Relaxed point defects in Sr2Sb2O5 (P21/m)

Each is one defect in a periodic cell, named by the atoms that it adds and removes. Nearby atoms may have rearranged, and its site needn't be the most stable one. Unless it was free, the lattice is the bulk crystal's, which may come from another functional.

Sr in place of one O atom (O29Sb12Sr13, charge +2), loosely relaxed in r2SCAN:
54
Lattice="-7.3233 -6.0927 0.038 1.8863 -6.0927 -7.3954 5.4371 -6.0927 7.3573" pbc="T T T"
Sr -3.884 -10.465 -5.773
Sr 0.357 -7.559 -4.782
O 2.514 -6.043 -4.296
O 2.482 -8.923 -4.227
Sb -3.58 -13.593 -3.852
Sb -3.723 -7.649 -3.81
Sb -1.672 -10.598 -3.304
O -0.423 -9.19 -2.955
O -0.433 -12.03 -2.941
O -0.276 -5.993 -2.925
Sr 1.718 -10.608 -2.427
Sr 1.747 -4.558 -2.354
O -2.846 -10.606 -1.678
O 4.369 -10.543 -1.687
O -2.553 -4.314 -1.619
Sr -0.697 -13.56 -1.073
Sr -0.545 -7.597 -1.045
Sr -0.312 -16.876 -0.905
O 1.43 -15.195 -0.607
O 1.491 -12.325 -0.456
O 1.521 -8.994 -0.454
O 1.543 -6.145 -0.453
O 1.335 -2.823 -0.469
O -5.747 -6.034 -0.407
Sb 2.737 -13.776 -0.218
Sb -4.602 -7.597 -0.174
Sb 2.812 -7.576 -0.185
Sb -2.789 -10.565 0.33
Sb 4.318 -10.613 0.369
Sb -2.634 -4.612 0.388
O 5.503 -12.163 0.463
O -1.543 -12.016 0.622
O -1.548 -15.412 0.66
O -1.468 -9.2 0.652
O -1.368 -6.009 0.691
O -1.425 -3.194 0.825
Sr 0.568 -10.651 1.167
Sr 0.704 -4.549 1.293
O 2.688 -14.129 1.753
O -4.41 -7.462 1.824
O 2.957 -7.539 1.827
Sr -1.769 -13.616 2.562
Sr -1.6 -7.628 2.64
O 0.368 -12.368 3.044
O 0.572 -9.029 3.066
O 0.588 -6.187 3.186
Sb 1.842 -7.621 3.492
Sb 3.478 -4.527 3.925
Sb 3.848 -10.777 3.959
O 5.122 -9.315 4.208
O 4.635 -6.025 4.425
O -2.498 -9.303 4.454
Sr 0.474 -10.686 4.829
Sr 4.506 -7.974 6.178

Sr in place of one O atom (O29Sb12Sr13, charge +4), loosely relaxed in r2SCAN:
54
Lattice="-7.3233 -6.0927 0.038 1.8863 -6.0927 -7.3954 5.4371 -6.0927 7.3573" pbc="T T T"
Sr -4.846 -10.635 -6.265
Sr 0.048 -7.525 -4.852
O 2.437 -6.396 -4.561
O -4.955 -9.086 -4.339
Sb -3.608 -13.869 -4.13
Sb -3.716 -7.645 -3.954
Sb -1.708 -10.613 -3.493
O -0.539 -12.088 -3.092
O -0.41 -9.241 -3.072
O -0.328 -5.926 -3.022
Sr 1.947 -4.812 -2.704
Sr 1.621 -10.768 -2.484
O -0.159 -3.183 -2.163
O -2.895 -10.609 -1.861
O 4.522 -10.887 -1.755
O -2.729 -4.74 -1.614
Sr -0.721 -13.693 -1.157
Sr -0.442 -7.606 -1.166
O -5.689 -6.454 -0.65
O 1.748 -6.272 -0.704
O 1.501 -15.23 -0.603
O 1.503 -9.093 -0.588
O 1.317 -12.367 -0.547
Sb 2.647 -13.723 -0.256
Sb 2.889 -7.792 -0.281
Sb -3.899 -6.987 -0.239
Sb -2.859 -10.517 0.138
Sr 0.668 -2.493 0.113
Sb 4.548 -10.643 0.276
Sb -2.483 -4.535 0.36
O 5.872 -12.053 0.546
O -1.696 -12 0.549
O -1.571 -9.12 0.479
O -1.654 -2.833 0.463
O -1.49 -15.329 0.589
O -1.059 -5.78 0.713
Sr 0.484 -10.717 1.062
Sr 1.232 -5.343 1.505
O -4.335 -7.651 1.569
O 2.856 -13.759 1.746
O 2.698 -7.504 1.732
Sr -1.614 -13.656 2.483
O 0.721 -3.105 2.489
Sr -1.591 -7.665 2.602
O 0.474 -12.334 2.98
O 0.458 -9.229 2.993
O 0.549 -6.487 3.433
Sb 1.792 -7.965 3.476
Sb 3.634 -4.499 3.9
O -2.455 -12.061 4.193
Sb 4.012 -10.452 4.251
O -2.405 -9.24 4.365
Sr -0.322 -10.744 4.803
Sr 3.808 -7.211 5.901

Sr in place of one O atom (O29Sb12Sr13, charge -2), loosely relaxed in r2SCAN:
54
Lattice="-7.3233 -6.0927 0.038 1.8863 -6.0927 -7.3954 5.4371 -6.0927 7.3573" pbc="T T T"
Sr -4.785 -10.678 -6.152
Sr 0.104 -7.732 -4.907
O 2.236 -9.048 -4.311
O 2.226 -6.248 -4.328
O -4.774 -9.066 -4.065
Sb -1.398 -10.93 -4.03
Sb 3.535 -7.633 -3.87
Sb -3.608 -7.471 -3.911
O -0.646 -6.002 -3.118
O -0.249 -12.197 -3.027
O -0.893 -9.296 -2.923
Sr 1.332 -4.644 -2.64
Sr 1.79 -10.754 -2.507
O -2.971 -4.575 -1.823
Sr -3.058 -9.735 -1.739
O 4.444 -10.583 -1.637
Sr -0.481 -7.564 -1.156
Sr -0.57 -13.74 -1.109
O -5.519 -9.036 -0.679
O 1.507 -6.164 -0.676
O 1.434 -15.169 -0.573
O 1.54 -8.99 -0.6
O 1.578 -12.338 -0.54
O -5.977 -6.18 -0.544
Sb 2.833 -13.831 -0.363
Sb 2.867 -7.545 -0.365
Sb -4.494 -7.383 -0.226
Sb 4.563 -10.657 0.344
O -1.659 -9.301 0.276
Sb -2.734 -4.597 0.285
O -1.363 -5.987 0.462
O -1.362 -3.2 0.458
O -1.316 -12.18 0.612
O 5.826 -12.115 0.57
O -1.406 -15.386 0.716
Sb -2.739 -10.869 1.049
Sr 0.652 -10.694 1.065
Sr 0.693 -4.535 1.111
O 2.893 -13.806 1.691
O 2.934 -7.535 1.703
O -4.551 -7.588 1.832
Sr -1.629 -7.684 2.459
Sr -1.648 -13.71 2.597
O 0.473 -9.029 2.925
O 0.542 -6.205 2.947
O 0.431 -12.288 3.022
Sb 1.777 -7.635 3.404
Sb 3.507 -10.654 3.862
Sb 3.638 -4.54 3.967
O 4.846 -9.28 4.293
O -2.441 -12.078 4.443
O -2.383 -9.241 4.399
Sr -0.269 -10.645 4.846
Sr 4.816 -7.601 6.222

Sr in place of one O atom (O29Sb12Sr13, charge -4), loosely relaxed in r2SCAN:
54
Lattice="-7.3233 -6.0927 0.038 1.8863 -6.0927 -7.3954 5.4371 -6.0927 7.3573" pbc="T T T"
Sr -4.688 -10.805 -6.187
O -2.384 -12.946 -4.985
Sr 0.171 -7.689 -4.912
O 2.464 -8.97 -4.555
O -4.916 -9.014 -4.376
O 2.218 -6.219 -4.258
Sb -1.541 -10.852 -4.138
Sb -3.587 -7.675 -3.834
Sb 3.577 -7.528 -3.775
O -0.584 -5.874 -3.232
O -0.527 -9.268 -3.071
O -0.591 -11.986 -2.759
Sr 1.673 -10.667 -2.658
Sr 1.476 -4.491 -2.676
O -2.932 -4.515 -1.882
O 4.425 -10.739 -1.575
Sr -0.43 -7.464 -1.304
Sr -1.849 -10.385 -1.208
Sr -0.552 -13.768 -1.06
O 1.66 -8.959 -0.99
O 1.502 -6.166 -0.742
O 1.219 -3.051 -0.742
O 1.476 -12.258 -0.558
O -5.786 -6.353 -0.574
O 1.487 -15.136 -0.499
Sb -4.552 -7.933 -0.439
Sb 2.785 -13.688 -0.323
Sb 2.826 -7.545 -0.27
Sb -2.868 -4.612 0.204
O -1.507 -5.98 0.322
Sb 4.599 -10.681 0.383
O -0.989 -9.006 0.416
O -1.479 -12.06 0.515
O -1.59 -3.156 0.473
O 5.93 -12.088 0.581
O -1.413 -15.365 0.682
Sr 0.511 -4.574 1.012
Sr 0.777 -10.412 1.182
Sb -3.249 -11.231 1.301
O 2.233 -8.286 1.524
O 2.966 -13.695 1.655
Sr -1.788 -7.778 2.317
Sr -1.481 -13.622 2.575
O 0.328 -6.245 2.867
O 0.588 -12.301 3.122
O 0.342 -9.02 3.318
Sb 1.656 -7.594 3.304
Sb 3.533 -10.586 3.782
Sb 3.633 -4.559 4.024
O 4.824 -9.166 4.156
O -2.389 -12.04 4.533
O -2.437 -9.224 4.477
Sr -0.239 -10.727 4.95
Sr 4.773 -7.624 6.212

Sr in place of one O atom (O29Sb12Sr13, charge +3, atomic moments summing to 0.5 μB), loosely relaxed in r2SCAN:
54
Lattice="-7.3233 -6.0927 0.038 1.8863 -6.0927 -7.3954 5.4371 -6.0927 7.3573" pbc="T T T"
Sr -3.8 -10.728 -5.835
Sr 0.438 -7.555 -4.772
O 2.531 -8.93 -4.234
O 2.518 -6.057 -4.198
Sb -3.545 -13.603 -3.824
Sb -3.587 -7.609 -3.831
Sb -1.664 -10.582 -3.298
O -0.43 -9.155 -2.972
O -0.421 -12.003 -2.941
O -0.325 -5.991 -2.933
Sr 1.731 -10.619 -2.43
Sr 1.758 -4.612 -2.29
O -2.834 -10.595 -1.666
O 4.36 -10.61 -1.69
O -2.633 -4.422 -1.685
Sr -0.752 -13.525 -1.085
Sr -0.509 -7.594 -1.024
Sr -0.379 -16.789 -0.877
O 1.424 -15.236 -0.655
O 1.45 -12.363 -0.454
O 1.559 -9.011 -0.459
O -5.87 -6.121 -0.5
O 1.538 -6.165 -0.429
O 1.444 -2.873 -0.431
Sb 2.688 -13.814 -0.218
Sb -4.582 -7.565 -0.181
Sb 2.831 -7.577 -0.177
Sb -2.784 -10.542 0.347
Sb -2.61 -4.588 0.339
Sb 4.261 -10.653 0.369
O 5.534 -12.127 0.532
O 5.634 -9.268 0.61
O -1.533 -11.987 0.655
O -1.467 -9.173 0.654
O -1.358 -5.988 0.677
O -1.394 -3.167 0.752
Sr 0.576 -10.631 1.148
Sr 0.714 -4.566 1.305
O 2.443 -14.323 1.736
O 2.954 -7.553 1.838
O -4.471 -7.243 1.8
Sr -1.838 -13.59 2.539
Sr -1.586 -7.592 2.638
O 0.457 -12.444 3.069
O 0.572 -9.037 3.056
O 0.579 -6.201 3.192
Sb 1.835 -7.629 3.503
Sb 3.476 -4.535 3.918
Sb 3.891 -10.685 3.963
O 5.189 -9.271 4.271
O -2.614 -12.064 4.449
O -2.548 -9.263 4.449
Sr 0.339 -10.662 4.808
Sr 4.69 -7.853 6.23

Sr in place of one O atom (O29Sb12Sr13, charge -1, atomic moments summing to 0.5 μB), loosely relaxed in r2SCAN:
54
Lattice="-7.3233 -6.0927 0.038 1.8863 -6.0927 -7.3954 5.4371 -6.0927 7.3573" pbc="T T T"
Sr -4.81 -10.673 -6.148
Sr 0.116 -7.732 -4.902
O 2.267 -9.046 -4.338
O 2.23 -6.246 -4.317
O -4.758 -9.08 -4.057
Sb -1.384 -10.945 -4.016
Sb 3.544 -7.623 -3.895
Sb -3.609 -7.485 -3.923
O -0.655 -6.009 -3.124
O -0.218 -12.197 -3.025
O -0.908 -9.289 -2.938
Sr 1.317 -4.637 -2.638
Sr 1.814 -10.75 -2.513
O -2.974 -4.573 -1.826
Sr -3.054 -9.731 -1.745
O 4.447 -10.598 -1.635
Sr -0.478 -7.567 -1.162
Sr -0.57 -13.736 -1.11
O -5.54 -9.041 -0.675
O 1.518 -6.17 -0.687
O 1.451 -15.161 -0.552
O 1.544 -8.992 -0.601
O 1.583 -12.331 -0.544
O -5.988 -6.188 -0.514
Sb 2.824 -13.811 -0.318
Sb 2.86 -7.553 -0.349
Sb -4.53 -7.407 -0.199
Sb 4.557 -10.653 0.347
O -1.671 -9.293 0.277
Sb -2.736 -4.606 0.269
O -1.379 -5.999 0.454
O -1.392 -3.196 0.454
O -1.323 -12.181 0.615
O 5.811 -12.116 0.587
O -1.416 -15.379 0.715
Sb -2.735 -10.864 1.051
Sr 0.646 -10.69 1.061
Sr 0.677 -4.543 1.099
O 2.895 -13.796 1.718
O 2.947 -7.533 1.696
O -4.535 -7.582 1.828
Sr -1.614 -7.692 2.458
Sr -1.646 -13.707 2.594
O 0.496 -9.031 2.926
O 0.555 -6.206 2.937
O 0.449 -12.296 3.009
Sb 1.79 -7.63 3.371
Sb 3.509 -10.657 3.861
Sb 3.644 -4.533 3.974
O 4.829 -9.272 4.286
O -2.44 -12.075 4.433
O -2.376 -9.236 4.399
Sr -0.269 -10.646 4.853
Sr 4.784 -7.59 6.219

Sr in place of one Sb atom (O30Sb11Sr13, charge -1), loosely relaxed in r2SCAN:
54
Lattice="-7.3233 -6.0927 0.038 1.8863 -6.0927 -7.3954 5.4371 -6.0927 7.3573" pbc="T T T"
Sr -4.909 -10.671 -6.2
Sr 0.222 -7.627 -4.854
O -4.953 -9.04 -4.321
O 2.396 -9.034 -4.288
O 2.412 -6.197 -4.348
Sb -3.66 -13.716 -3.909
Sb -3.7 -7.612 -3.929
Sb -1.746 -10.672 -3.434
O -0.508 -12.085 -2.988
O -0.519 -9.255 -2.999
O -0.533 -5.971 -3.036
Sr 1.658 -10.645 -2.501
Sr 1.586 -4.573 -2.515
O -2.92 -10.68 -1.806
O 4.435 -10.647 -1.821
Sr -0.562 -13.721 -1.121
Sr -0.683 -7.556 -1.086
O 1.444 -6.18 -0.567
O 1.411 -2.917 -0.557
O 1.696 -15.193 -0.472
O 1.461 -12.323 -0.541
O 1.46 -9.015 -0.54
O -5.636 -6.124 -0.426
Sb 2.734 -7.585 -0.259
Sb 2.846 -13.641 -0.225
Sb -4.526 -7.706 -0.195
Sb -2.803 -10.706 0.22
Sb 4.528 -10.623 0.193
Sr -3.127 -4.586 0.229
O -1.487 -15.315 0.549
O -1.506 -12.112 0.531
O 5.826 -12.017 0.531
O -1.513 -9.314 0.562
O -1.506 -6.145 0.673
O -1.53 -2.994 0.669
Sr 0.571 -10.653 1.119
Sr 0.329 -4.569 1.119
O 2.902 -13.703 1.78
O -4.422 -7.648 1.813
O 2.881 -7.576 1.752
Sr -1.707 -13.71 2.539
Sr -1.659 -7.613 2.516
O 0.459 -12.322 2.983
O 0.494 -9.014 2.992
O 0.504 -6.18 3.111
Sb 1.757 -7.612 3.429
Sb 3.658 -10.663 3.784
Sb -3.605 -10.659 3.976
O 4.899 -9.24 4.302
O -2.369 -12.088 4.394
O -2.341 -9.267 4.431
Sr -0.164 -10.675 4.833
O 2.365 -10.677 5.224
Sr 4.758 -7.679 6.284

Sb in place of one O atom (O29Sb13Sr12, charge +1), loosely relaxed in r2SCAN:
54
Lattice="-7.3233 -6.0927 0.038 1.8863 -6.0927 -7.3954 5.4371 -6.0927 7.3573" pbc="T T T"
Sr -4.812 -10.711 -6.247
Sr 0.293 -7.575 -4.982
O 2.355 -9.114 -4.476
O 2.388 -6.289 -4.453
O -4.992 -9.091 -4.289
Sb 3.644 -7.734 -4.084
Sb -1.432 -10.329 -3.98
Sb -3.674 -7.731 -3.882
O -0.228 -9.164 -3.07
O -0.632 -6.026 -3.142
O -1.004 -11.95 -2.757
Sr 1.351 -4.608 -2.644
Sr 1.827 -10.594 -2.438
Sb -2.92 -11.426 -2.02
O -2.977 -4.645 -1.848
O 4.405 -10.605 -1.731
Sr -0.595 -7.647 -1.142
Sr -0.522 -13.782 -0.988
O -5.852 -6.284 -0.556
O 1.511 -6.214 -0.64
O 1.461 -3.022 -0.648
O 1.512 -15.156 -0.54
O 1.546 -12.327 -0.547
O 1.498 -9.04 -0.5
Sb -4.566 -7.703 -0.308
Sb 2.822 -13.763 -0.228
Sb 2.771 -7.623 -0.182
Sb -2.812 -4.631 0.156
Sb 4.551 -10.651 0.265
O 5.85 -12.066 0.474
O -1.508 -6.028 0.505
O -1.527 -3.208 0.479
O -1.469 -15.35 0.629
Sb -2.601 -10.609 0.656
O -1.288 -9.194 0.715
O -1.313 -12.07 0.795
Sr 0.556 -4.633 1.089
Sr 0.774 -10.683 1.246
O -4.4 -7.67 1.702
O 2.909 -13.868 1.795
O 2.784 -7.468 1.82
Sr -1.702 -7.621 2.546
Sr -1.666 -13.72 2.6
O 0.569 -12.353 3.128
O 0.514 -9.016 3.129
O 0.314 -6.191 3.12
Sb 1.683 -7.528 3.504
Sb 3.522 -10.706 3.831
Sb 3.653 -4.528 3.982
O 4.769 -9.279 4.264
O -2.404 -12.041 4.377
O -2.397 -9.207 4.411
Sr -0.228 -10.689 4.891
Sr 4.787 -7.637 6.185

Sb in place of one O atom (O29Sb13Sr12, charge +3), loosely relaxed in r2SCAN:
54
Lattice="-7.3233 -6.0927 0.038 1.8863 -6.0927 -7.3954 5.4371 -6.0927 7.3573" pbc="T T T"
Sr 0.254 -7.655 -4.935
O 2.486 -6.381 -4.618
O 2.432 -9.211 -4.519
O -4.936 -9.082 -4.304
Sb 3.695 -7.803 -4.117
Sb -3.648 -7.667 -3.919
Sb -1.726 -10.626 -3.475
O -0.501 -12.053 -3.072
O -0.464 -9.213 -3.076
O -0.283 -5.855 -3.086
Sr 2.098 -4.926 -2.756
Sr 1.605 -10.687 -2.468
O -0.239 -2.943 -2.523
O -2.847 -10.686 -1.796
O 4.536 -10.796 -1.71
O -2.673 -4.647 -1.702
Sr -0.587 -7.589 -1.189
Sr -0.708 -13.619 -1.14
O 1.558 -6.203 -0.702
Sb 0.694 -2.886 -0.734
O 1.471 -15.246 -0.579
O 1.45 -9.018 -0.563
O -6.301 -7.021 -0.606
O 1.394 -12.362 -0.512
Sb 2.776 -7.651 -0.272
Sb 2.673 -13.772 -0.236
Sb -4.216 -7.062 -0.134
Sb -2.815 -10.542 0.223
O -1.029 -2.885 0.193
Sb 4.427 -10.467 0.315
Sb -2.617 -4.465 0.308
O -1.507 -9.152 0.521
O -1.534 -15.226 0.621
O -1.578 -11.99 0.607
O 5.643 -11.92 0.714
O -1.341 -5.871 0.68
Sr 0.491 -16.712 1.11
Sr 0.54 -10.681 1.098
Sr 0.998 -5.125 1.474
O 2.878 -13.782 1.746
O -4.339 -7.869 1.692
O 2.623 -7.342 1.721
Sr -1.582 -13.593 2.536
Sr -1.64 -7.638 2.576
O 0.506 -9.173 3.046
O 0.539 -12.324 3.063
O 0.482 -6.4 3.399
Sb 1.78 -7.816 3.474
Sb -3.702 -10.503 3.944
Sb 3.936 -10.494 4.083
O -2.446 -11.958 4.198
O -2.387 -9.184 4.388
Sr -0.294 -10.683 4.802
Sr 3.844 -6.977 6.01

Sb in place of one O atom (O29Sb13Sr12, charge +5), loosely relaxed in r2SCAN:
54
Lattice="-7.3233 -6.0927 0.038 1.8863 -6.0927 -7.3954 5.4371 -6.0927 7.3573" pbc="T T T"
Sr -5.007 -10.702 -6.272
Sr 0.239 -7.62 -4.944
O 2.513 -9.163 -4.633
O 2.447 -6.362 -4.55
O -4.942 -9.111 -4.316
Sb 3.685 -7.747 -4.047
Sb -3.625 -7.746 -3.889
Sb -1.691 -10.67 -3.49
O -0.437 -9.242 -3.111
O -0.356 -5.859 -3.076
O -0.454 -12.056 -3.006
Sr 2.004 -4.873 -2.742
Sr 1.654 -10.693 -2.475
O -0.249 -2.984 -2.456
O -2.881 -10.739 -1.822
O -2.814 -4.54 -1.809
O 4.527 -10.738 -1.742
Sr -0.479 -7.609 -1.308
Sr -0.623 -13.642 -1.083
O 1.506 -6.2 -0.66
Sb 0.673 -2.746 -0.654
O -6.619 -6.952 -0.583
O 1.507 -15.311 -0.535
O 1.505 -12.406 -0.54
O 1.41 -9.028 -0.531
Sb 2.744 -7.659 -0.266
Sb 2.718 -13.848 -0.191
Sb -3.572 -7.462 0.049
Sb -2.863 -10.734 0.15
Sb -2.707 -4.286 0.133
Sb 4.395 -10.414 0.288
O -2.13 -8.845 0.301
O -1.112 -3.092 0.25
O -2.019 -6.166 0.414
O -1.547 -15.201 0.634
O -1.339 -11.771 0.604
O 5.53 -11.914 0.714
Sr 0.854 -10.792 1.186
Sr 1.278 -5.059 1.513
O 2.679 -7.355 1.729
O 2.919 -13.812 1.793
O -4.139 -7.608 1.893
Sr -1.528 -13.588 2.557
Sr -1.575 -7.616 2.739
O 0.475 -9.169 2.997
O 0.616 -12.362 3.103
O 0.506 -6.362 3.312
Sb 1.762 -7.825 3.455
Sb 3.935 -10.452 4.042
Sb -3.665 -10.432 3.952
O -2.473 -11.939 4.131
O -2.324 -9.171 4.456
Sr -0.282 -10.748 4.819
Sr 3.805 -6.92 5.961

Sb in place of one O atom (O29Sb13Sr12, charge -1), loosely relaxed in r2SCAN:
54
Lattice="-7.3233 -6.0927 0.038 1.8863 -6.0927 -7.3954 5.4371 -6.0927 7.3573" pbc="T T T"
Sr -4.875 -10.659 -6.242
Sr 0.207 -7.64 -4.935
O 2.425 -9.037 -4.469
O 2.269 -6.222 -4.418
O -5.064 -9.04 -4.33
Sb -3.706 -13.669 -4.014
Sb -3.703 -7.728 -3.873
Sb -1.282 -10.702 -3.707
O -0.151 -9.235 -3.105
O -0.735 -6.067 -3.107
O -0.108 -12.103 -3.037
Sr 1.21 -4.608 -2.636
Sr 1.899 -10.632 -2.504
Sb -3.19 -10.624 -1.815
O -3.028 -4.61 -1.798
O 4.447 -10.637 -1.722
Sr -0.66 -7.776 -1.151
Sr -0.566 -13.603 -1.114
O 1.44 -15.106 -0.558
O 1.327 -6.254 -0.605
O -6.004 -6.199 -0.567
O 1.278 -2.901 -0.636
O 1.633 -12.283 -0.532
O 1.554 -9.051 -0.549
Sb -4.697 -7.618 -0.321
Sb 2.753 -7.544 -0.329
Sb 2.811 -13.781 -0.23
Sb -2.876 -4.653 0.23
Sb 4.523 -10.592 0.266
O 5.767 -12.05 0.537
O -1.54 -6.032 0.512
O -1.597 -3.211 0.508
O -1.476 -15.301 0.554
O -1.163 -12.102 0.776
Sb -2.481 -10.668 0.771
O -1.148 -9.25 0.806
Sr 0.516 -4.562 1.057
Sr 0.887 -10.674 1.25
O -4.508 -7.561 1.686
O 2.954 -7.549 1.698
O 2.857 -13.812 1.78
Sr -1.665 -13.706 2.556
Sr -1.483 -7.601 2.562
O 0.605 -6.155 2.952
O 0.544 -12.317 3.172
O 0.681 -8.988 3.174
Sb 1.903 -7.503 3.414
Sb 3.429 -10.742 3.861
Sb 3.646 -4.48 3.949
O 4.662 -9.271 4.219
O -2.43 -12.024 4.324
O -2.365 -9.197 4.368
Sr -0.256 -10.652 4.889
Sr 4.654 -7.585 6.173

Sb in place of one O atom (O29Sb13Sr12, charge -3), loosely relaxed in r2SCAN:
54
Lattice="-7.3233 -6.0927 0.038 1.8863 -6.0927 -7.3954 5.4371 -6.0927 7.3573" pbc="T T T"
Sr -4.827 -10.673 -6.228
Sr 0.19 -7.658 -4.932
O 2.415 -9.021 -4.465
O 2.208 -6.207 -4.408
O -5.115 -9.041 -4.331
Sb -3.731 -13.626 -3.926
Sb -1.293 -10.71 -3.752
Sb -3.745 -7.748 -3.776
O -0.173 -9.245 -3.083
O -0.738 -6.064 -3.104
O -0.112 -12.095 -3.035
Sr 1.213 -4.605 -2.632
Sr 1.898 -10.604 -2.503
Sb -3.22 -10.642 -1.831
O -3.021 -4.636 -1.778
O 4.462 -10.643 -1.731
Sr -0.524 -13.601 -1.111
Sr -0.618 -7.778 -1.133
O 1.258 -2.914 -0.651
O 1.46 -15.11 -0.572
O -6.007 -6.202 -0.59
O 1.313 -6.238 -0.632
O 1.632 -12.269 -0.54
O 1.576 -9.035 -0.536
Sb -4.669 -7.638 -0.398
Sb 2.803 -7.5 -0.414
Sb 2.842 -13.769 -0.262
Sb 4.541 -10.591 0.258
Sb -2.863 -4.664 0.263
O -1.445 -15.311 0.535
O 5.795 -12.043 0.532
O -1.5 -6.023 0.531
O -1.568 -3.221 0.495
O -1.15 -12.094 0.758
Sb -2.502 -10.679 0.785
O -1.153 -9.259 0.789
Sr 0.561 -4.558 1.074
Sr 0.886 -10.669 1.243
O -4.543 -7.541 1.679
O 2.932 -7.529 1.718
O 2.838 -13.816 1.78
Sr -1.692 -13.7 2.535
Sr -1.505 -7.608 2.56
O 0.585 -6.157 2.98
O 0.534 -12.308 3.163
O 0.649 -9.007 3.164
Sb 1.882 -7.519 3.472
Sb 3.412 -10.75 3.864
Sb -3.672 -10.574 3.963
O 4.654 -9.281 4.227
O -2.429 -12.027 4.316
O -2.357 -9.207 4.383
Sr -0.245 -10.669 4.889
Sr 4.68 -7.587 6.177

Sb in place of one O atom (O29Sb13Sr12, charge +2, atomic moments summing to 0.6 μB), loosely relaxed in r2SCAN:
54
Lattice="-7.3233 -6.0927 0.038 1.8863 -6.0927 -7.3954 5.4371 -6.0927 7.3573" pbc="T T T"
Sr -4.826 -10.691 -6.25
Sr 0.257 -7.55 -4.976
O 2.37 -9.096 -4.436
O 2.377 -6.248 -4.418
O -4.993 -9.094 -4.286
Sb 3.627 -7.693 -4.11
Sb -1.433 -10.375 -4.039
Sb -3.67 -7.742 -3.877
O -0.299 -9.184 -3.084
O -0.623 -6.012 -3.136
O -0.937 -11.974 -2.784
Sr 1.354 -4.568 -2.62
Sr 1.807 -10.607 -2.417
Sb -2.867 -11.636 -2.094
O -2.973 -4.639 -1.856
O 4.402 -10.579 -1.777
Sr -0.602 -7.623 -1.165
Sr -0.471 -13.803 -0.964
O 1.562 -6.195 -0.66
O 1.472 -3.004 -0.614
O 1.544 -15.162 -0.539
O 1.558 -12.33 -0.513
O 1.445 -9.03 -0.487
O -5.86 -6.27 -0.538
Sb -4.567 -7.676 -0.299
Sb 2.843 -13.764 -0.209
Sb 2.754 -7.65 -0.165
Sb -2.795 -4.633 0.144
Sb 4.547 -10.635 0.235
O 5.833 -12.055 0.472
O -1.487 -6.029 0.495
O -1.521 -3.207 0.5
O -1.474 -15.343 0.623
Sb -2.678 -10.661 0.661
O -1.402 -9.236 0.671
O -1.366 -12.07 0.805
Sr 0.561 -4.633 1.093
Sr 0.749 -10.689 1.251
O -4.388 -7.644 1.73
O 2.932 -13.907 1.816
O 2.796 -7.455 1.824
Sr -1.673 -7.617 2.53
Sr -1.661 -13.735 2.616
O 0.585 -12.358 3.126
O 0.498 -9.004 3.097
O 0.332 -6.175 3.127
Sb 1.682 -7.532 3.502
Sb 3.536 -10.692 3.831
Sb -3.64 -10.605 4.014
O 4.773 -9.264 4.282
O -2.394 -12.028 4.38
O -2.399 -9.173 4.406
Sr -0.205 -10.688 4.894
Sr 4.781 -7.628 6.198

Sb in place of one O atom (O29Sb13Sr12, charge +4, atomic moments summing to 0.6 μB), loosely relaxed in r2SCAN:
54
Lattice="-7.3233 -6.0927 0.038 1.8863 -6.0927 -7.3954 5.4371 -6.0927 7.3573" pbc="T T T"
Sr -4.943 -10.601 -6.188
Sr 0.103 -7.523 -4.909
O 2.415 -6.321 -4.486
O -4.969 -9.042 -4.295
Sb 3.63 -7.785 -4.314
Sb -3.669 -7.646 -3.921
Sb -1.697 -10.588 -3.47
O -0.353 -9.227 -3.105
O -0.522 -12.053 -3.036
O -0.329 -5.86 -3.046
Sr 1.986 -4.785 -2.645
Sr 1.603 -10.805 -2.403
O -0.29 -3.034 -2.285
O -2.854 -10.584 -1.806
O 4.549 -10.778 -1.721
O -2.771 -4.678 -1.715
Sr -0.483 -7.59 -1.202
Sr -0.711 -13.656 -1.12
O 1.712 -6.315 -0.734
O 1.472 -15.266 -0.564
O 1.48 -9.097 -0.571
O 1.37 -12.39 -0.497
O -6.378 -7.216 -0.365
Sb 2.874 -7.796 -0.306
Sb 2.669 -13.785 -0.232
Sb -4.329 -7.419 -0.228
Sb 0.411 -3.064 -0.234
Sb -2.821 -10.528 0.192
Sb 4.455 -10.491 0.318
Sb -2.611 -4.567 0.269
O -1.502 -2.837 0.254
O -1.615 -9.047 0.493
O -1.524 -15.236 0.648
O -1.579 -11.956 0.583
O -1.113 -5.731 0.599
O 5.7 -11.922 0.677
Sr 0.538 -10.692 1.107
Sr 1.292 -5.352 1.455
O 2.722 -7.478 1.722
O -4.204 -7.297 1.736
O 2.88 -13.79 1.758
O 0.689 -2.923 1.951
Sr -1.598 -13.584 2.532
Sr -1.604 -7.557 2.575
O 0.484 -9.158 3.013
O 0.533 -12.3 3.052
O 0.578 -6.417 3.435
Sb 1.826 -7.894 3.491
Sb -3.692 -10.473 3.947
Sb 3.939 -10.448 4.15
O -2.416 -11.914 4.183
O -2.4 -9.128 4.35
Sr -0.278 -10.644 4.781
Sr 3.892 -6.979 5.968
